Relaxed structures: Pm-3m BaZrO3(110) on P-3m1 CaMg2Sb2(0001)

4 cells of BaZrO3(110) on 5 of CaMg2Sb2(0001), with [001] along [1-100]; the film is strained by −2.0% and −4.0% in the plane and +2.0% along its normal. The learned potential PET-MAD placed the film on the substrate, for up to three pairs of terminations. DFT then relaxed up to 6 Å on each side of the interface, with the rest of the substrate held and the rest of the film rigid, and the same atoms of each slab alone.

The interface (28 Ba, 15 Ca, 30 Mg, 84 O, 30 Sb and 28 Zr atoms), relaxed in r2SCAN+rVV10:
215
Lattice="0 8.0572 0 -11.6295 -4.0286 0 0 0 56" pbc="T T F"
Mg -9.306 -2.681 6.722
Mg -6.981 1.347 6.722
Mg -2.329 1.347 6.722
Mg -4.655 5.376 6.722
Mg -0.003 5.376 6.722
Sb -6.979 -1.34 7.316
Sb -9.305 2.689 7.316
Sb -4.653 2.689 7.316
Sb -0.001 2.689 7.316
Sb -2.327 6.717 7.316
Ca -11.626 -4.027 9.273
Ca -9.3 0.002 9.273
Ca -4.648 0.002 9.273
Ca -6.974 4.031 9.273
Ca -2.322 4.031 9.273
Sb -9.304 -2.686 11.099
Sb -6.978 1.343 11.099
Sb -2.326 1.343 11.099
Sb -4.652 5.371 11.099
Sb 0 5.371 11.099
Mg -6.978 -1.343 12.027
Mg -9.304 2.686 12.027
Mg -4.652 2.686 12.027
Mg 0 2.686 12.027
Mg -2.326 6.714 12.027
Mg -9.304 -2.686 14.005
Mg -6.978 1.343 14.005
Mg -2.326 1.343 14.005
Mg -4.652 5.371 14.005
Mg 0 5.371 14.005
Sb -6.978 -1.343 14.932
Sb -9.304 2.686 14.932
Sb -4.652 2.686 14.932
Sb 0 2.686 14.932
Sb -2.326 6.714 14.932
Ca -9.304 0 16.785
Ca -4.652 0 16.785
Ca 0 0 16.785
Ca -6.978 4.029 16.785
Ca -2.326 4.029 16.785
Sb -9.304 -2.686 18.637
Sb -6.978 1.343 18.637
Sb -2.326 1.343 18.637
Sb -4.652 5.371 18.637
Sb 0 5.371 18.637
Mg -6.978 -1.343 19.565
Mg -9.304 2.686 19.565
Mg -4.652 2.686 19.565
Mg 0 2.686 19.565
Mg -2.326 6.714 19.565
Mg -9.304 -2.686 21.543
Mg -6.978 1.343 21.543
Mg -2.326 1.343 21.543
Mg -4.652 5.371 21.543
Mg 0 5.371 21.543
Sb -9.293 2.686 22.446
Sb -11.619 -1.351 22.456
Sb -6.978 -1.341 22.479
Sb -4.675 2.67 22.474
Sb -2.327 6.735 22.485
Ca -2.346 3.905 24.247
Ca -11.517 -3.959 24.27
Ca -4.699 0.03 24.265
Ca -9.252 0.008 24.36
Ca -7.062 4.007 24.383
Sb -0.069 5.327 25.803
Sb -4.585 5.285 25.947
Sb -9.102 -2.612 26.362
Mg -2.31 6.69 26.433
Sb -7.382 1.492 26.544
Sb -2.364 1.402 26.688
Mg -11.433 -1.223 27.003
Mg -6.543 -1.179 27.049
Mg -4.929 2.714 27.056
Mg -9.925 2.862 27.152
O -5.565 -1.057 28.776
O -11.13 -1.118 28.915
O -10.861 2.867 28.938
O -5.117 2.824 29.005
O -1.43 4.896 29.806
Ba -4.045 4.967 29.787
Ba -9.818 -3.12 30.009
Ba -3.983 0.757 29.983
O -7.155 4.831 29.972
Ba -9.781 0.79 30.053
Zr -6.796 2.828 30.091
Zr -1.061 2.873 30.11
Zr -0.894 6.853 30.067
Zr -6.856 -1.209 30.232
O -1.209 0.809 30.214
O -7.116 0.825 30.311
O -2.744 2.901 31.443
O -8.539 -1.238 31.529
O -8.51 2.9 31.496
O -2.64 6.827 31.495
O -5.56 -1.305 31.677
O -11.475 -1.046 31.684
O -11.427 2.67 31.684
O -5.667 2.913 31.728
O -4.09 0.824 33.046
O -10.004 -3.201 33.069
Zr -9.87 -1.182 33.117
Zr -3.991 -1.203 33.08
O -9.83 0.826 33.136
Ba -6.944 0.841 33.144
Ba -1.146 0.815 33.096
Zr -9.83 2.841 33.074
Zr -4.04 2.855 33.058
Ba -6.949 4.836 33.16
O -4.06 4.854 33.228
Ba -1.164 4.864 33.154
O -11.326 -1.188 34.607
O -8.419 -1.188 34.607
O -5.512 -1.188 34.607
O -11.326 2.84 34.607
O -8.419 2.84 34.607
O -5.512 2.84 34.607
O -2.604 2.841 34.607
O -2.604 6.869 34.607
Ba -9.873 -3.202 36.119
Zr -6.965 -1.188 36.119
Ba -9.873 0.826 36.119
O -6.965 0.826 36.119
Ba -4.058 0.826 36.119
O -1.151 0.826 36.119
Zr -6.965 2.84 36.119
Zr -1.151 2.841 36.119
O -6.965 4.855 36.119
Ba -4.058 4.855 36.119
O -1.151 4.855 36.119
Zr -1.151 6.869 36.119
O -11.326 -1.188 37.631
O -8.419 -1.188 37.631
O -5.512 -1.188 37.631
O -11.326 2.84 37.631
O -8.419 2.84 37.631
O -5.512 2.84 37.631
O -2.604 2.841 37.631
O -2.604 6.869 37.631
O -9.873 -3.202 39.143
Zr -9.873 -1.188 39.143
Zr -4.058 -1.188 39.143
O -9.873 0.826 39.143
Ba -6.965 0.826 39.143
O -4.058 0.826 39.143
Ba -1.151 0.826 39.143
Zr -9.873 2.84 39.143
Zr -4.058 2.841 39.143
Ba -6.965 4.855 39.143
O -4.058 4.855 39.143
Ba -1.151 4.855 39.143
O -11.326 -1.188 40.655
O -8.419 -1.188 40.655
O -5.512 -1.188 40.655
O -11.326 2.84 40.655
O -8.419 2.84 40.655
O -5.512 2.84 40.655
O -2.604 2.841 40.655
O -2.604 6.869 40.655
Ba -9.873 -3.202 42.167
Zr -6.965 -1.188 42.167
Ba -9.873 0.826 42.167
O -6.965 0.826 42.167
Ba -4.058 0.826 42.167
O -1.151 0.826 42.167
Zr -6.965 2.84 42.167
Zr -1.151 2.841 42.167
O -6.965 4.855 42.167
Ba -4.058 4.855 42.167
O -1.151 4.855 42.167
Zr -1.151 6.869 42.167
O -11.326 -1.188 43.679
O -8.419 -1.188 43.679
O -5.512 -1.188 43.679
O -11.326 2.84 43.679
O -8.419 2.84 43.679
O -5.512 2.84 43.679
O -2.604 2.841 43.679
O -2.604 6.869 43.679
O -9.933 -3.201 45.219
Zr -9.829 -1.187 45.207
Zr -4.014 -1.187 45.207
O -9.933 0.828 45.219
Ba -6.953 0.828 45.154
O -4.119 0.828 45.219
Ba -1.138 0.828 45.154
Zr -9.829 2.842 45.207
Zr -4.014 2.842 45.207
Ba -6.953 4.856 45.154
O -4.119 4.856 45.219
Ba -1.138 4.856 45.154
O -11.457 -1.19 46.593
O -5.642 -1.19 46.593
O -11.457 2.839 46.593
O -5.642 2.839 46.593
O -8.457 -1.186 46.758
O -8.457 2.842 46.758
O -2.642 2.842 46.758
O -2.642 6.871 46.758
Ba -9.805 -3.199 48.231
Zr -6.739 -1.186 48.245
Ba -9.805 0.83 48.231
Ba -3.991 0.83 48.231
Zr -6.739 2.843 48.245
Zr -0.924 2.843 48.245
Ba -3.991 4.859 48.231
Zr -0.924 6.871 48.245
O -7.205 0.829 48.494
O -1.39 0.829 48.494
O -7.205 4.858 48.494
O -1.39 4.858 48.494
O -10.952 -1.186 49.304
O -5.137 -1.186 49.304
O -10.952 2.843 49.304
O -5.137 2.842 49.304

The strained slab of Pm-3m BaZrO3(110) alone (28 Ba, 84 O and 28 Zr atoms), relaxed in r2SCAN+rVV10:
140
Lattice="0 8.0572 0 -11.6295 -4.0286 0 0 0 33.6" pbc="T T F"
O -10.966 -1.177 6.645
O -5.151 -1.177 6.645
O -10.966 2.852 6.645
O -5.151 2.852 6.645
O -7.209 0.837 7.452
O -1.394 0.837 7.453
O -7.208 4.866 7.453
O -1.394 4.866 7.452
Ba -9.812 -3.191 7.695
Zr -6.751 -1.177 7.703
Ba -9.813 0.837 7.695
Ba -3.998 0.837 7.695
Zr -6.751 2.851 7.703
Zr -0.936 2.852 7.703
Ba -3.998 4.866 7.695
Zr -0.936 6.88 7.703
O -8.452 -1.177 9.184
O -8.452 2.851 9.184
O -2.638 2.852 9.184
O -2.638 6.88 9.184
O -11.452 -1.177 9.351
O -5.637 -1.177 9.351
O -11.452 2.851 9.351
O -5.637 2.851 9.351
O -9.922 -3.192 10.738
Zr -9.829 -1.177 10.734
Zr -4.014 -1.177 10.734
O -9.922 0.837 10.738
O -4.106 0.837 10.738
Zr -9.829 2.851 10.734
Zr -4.014 2.851 10.734
O -4.107 4.865 10.738
Ba -6.949 0.837 10.786
Ba -1.135 0.837 10.786
Ba -6.949 4.865 10.786
Ba -1.135 4.865 10.786
O -11.322 -1.178 12.264
O -8.415 -1.178 12.264
O -5.508 -1.178 12.264
O -11.322 2.851 12.264
O -8.415 2.851 12.264
O -5.508 2.851 12.264
O -2.6 2.851 12.264
O -2.6 6.879 12.264
Ba -9.869 -3.192 13.776
Zr -6.962 -1.178 13.776
Ba -9.869 0.837 13.776
O -6.962 0.836 13.776
Ba -4.054 0.837 13.776
O -1.147 0.837 13.776
Zr -6.962 2.851 13.776
Zr -1.147 2.851 13.776
O -6.962 4.865 13.776
Ba -4.054 4.865 13.776
O -1.147 4.865 13.776
Zr -1.147 6.879 13.776
O -11.322 -1.178 15.288
O -8.415 -1.178 15.288
O -5.508 -1.178 15.288
O -11.322 2.851 15.288
O -8.415 2.851 15.288
O -5.508 2.851 15.288
O -2.6 2.851 15.288
O -2.6 6.879 15.288
O -9.869 -3.192 16.8
Zr -9.869 -1.178 16.8
Zr -4.054 -1.178 16.8
O -9.869 0.837 16.8
Ba -6.962 0.836 16.8
O -4.054 0.837 16.8
Ba -1.147 0.837 16.8
Zr -9.869 2.851 16.8
Zr -4.054 2.851 16.8
Ba -6.962 4.865 16.8
O -4.054 4.865 16.8
Ba -1.147 4.865 16.8
O -11.322 -1.178 18.312
O -8.415 -1.178 18.312
O -5.508 -1.178 18.312
O -11.322 2.851 18.312
O -8.415 2.851 18.312
O -5.508 2.851 18.312
O -2.6 2.851 18.312
O -2.6 6.879 18.312
Ba -9.869 -3.192 19.824
Zr -6.962 -1.178 19.824
Ba -9.869 0.837 19.824
O -6.962 0.836 19.824
Ba -4.054 0.837 19.824
O -1.147 0.837 19.824
Zr -6.962 2.851 19.824
Zr -1.147 2.851 19.824
O -6.962 4.865 19.824
Ba -4.054 4.865 19.824
O -1.147 4.865 19.824
Zr -1.147 6.879 19.824
O -11.322 -1.178 21.337
O -8.415 -1.178 21.337
O -5.508 -1.178 21.337
O -11.322 2.851 21.337
O -8.415 2.851 21.337
O -5.508 2.851 21.337
O -2.6 2.851 21.337
O -2.6 6.879 21.337
Ba -6.949 0.838 22.811
Ba -1.134 0.838 22.811
Ba -6.949 4.866 22.811
Ba -1.134 4.867 22.811
O -9.93 -3.19 22.877
Zr -9.825 -1.176 22.864
Zr -4.011 -1.176 22.864
O -9.93 0.838 22.877
O -4.115 0.838 22.877
Zr -9.825 2.852 22.864
Zr -4.011 2.852 22.864
O -4.115 4.867 22.877
O -11.453 -1.179 24.25
O -5.638 -1.18 24.25
O -11.453 2.849 24.25
O -5.638 2.849 24.25
O -8.453 -1.176 24.415
O -8.453 2.853 24.415
O -2.638 2.853 24.415
O -2.638 6.881 24.415
Ba -9.801 -3.188 25.888
Zr -6.735 -1.176 25.902
Ba -9.801 0.84 25.888
Ba -3.987 0.84 25.888
Zr -6.735 2.853 25.902
Zr -0.92 2.853 25.902
Ba -3.987 4.869 25.888
Zr -0.92 6.882 25.902
O -7.201 0.839 26.151
O -1.386 0.839 26.151
O -7.201 4.868 26.151
O -1.386 4.868 26.151
O -10.948 -1.176 26.961
O -5.133 -1.176 26.961
O -10.948 2.853 26.961
O -5.133 2.853 26.961
